Relaxed crystal structures

BaMgO2 (P3121), relaxed in PBE0:
{"group": "P3_121", "cell": {"a": 5.893, "c": 6.744}, "sites": [["Ba", "3a", 0.3458, 0, "1/3"], ["Mg", "3b", 0.425, 0, "5/6"], ["O", "6c", 0.1294, 0.7018, 0.9592]]}

Mg5CdO6 (C2/m), relaxed in r2SCAN:
{"group": "C2/m", "cell": {"a": 5.284, "b": 9.145, "c": 5.275, "beta": 109.63}, "sites": [["Mg", "2a", 0, 0, 0], ["Mg", "4g", 0, 0.3331, 0], ["Mg", "4h", 0, 0.1675, 0.5], ["Cd", "2d", 0, 0.5, 0.5], ["O", "4i", 0.2371, 0, 0.7657], ["O", "8j", 0.2373, 0.1761, 0.2434]]}

Mg5CdO6 (P-3m1), relaxed in r2SCAN:
{"group": "P-3m1", "cell": {"a": 3.024, "c": 15.019}, "sites": [["Cd", "1a", 0, 0, 0], ["Mg", "2d", "1/3", "2/3", 0.1784], ["Mg", "2d", "1/3", "2/3", 0.6607], ["Mg", "1b", 0, 0, 0.5], ["O", "2d", "1/3", "2/3", 0.8988], ["O", "2c", 0, 0, 0.259], ["O", "2d", "1/3", "2/3", 0.4196]]}

Mg5ZnO6 (C2/m), relaxed in r2SCAN:
{"group": "C2/m", "cell": {"a": 5.164, "b": 8.94, "c": 5.163, "beta": 109.51}, "sites": [["Mg", "2a", 0, 0, 0], ["Mg", "4g", 0, 0.3346, 0], ["Mg", "4h", 0, 0.1669, 0.5], ["Zn", "2d", 0, 0.5, 0.5], ["O", "4i", 0.2467, 0, 0.7535], ["O", "8j", 0.2472, 0.1687, 0.2479]]}

CaMg5O6 (C2/m), relaxed in r2SCAN:
{"group": "C2/m", "cell": {"a": 5.292, "b": 9.18, "c": 5.282, "beta": 109.43}, "sites": [["Mg", "2a", 0, 0, 0], ["Mg", "4g", 0, 0.3307, 0], ["Mg", "4h", 0, 0.1674, 0.5], ["Ca", "2d", 0, 0.5, 0.5], ["O", "4i", 0.2382, 0, 0.764], ["O", "8j", 0.2385, 0.1753, 0.2445]]}
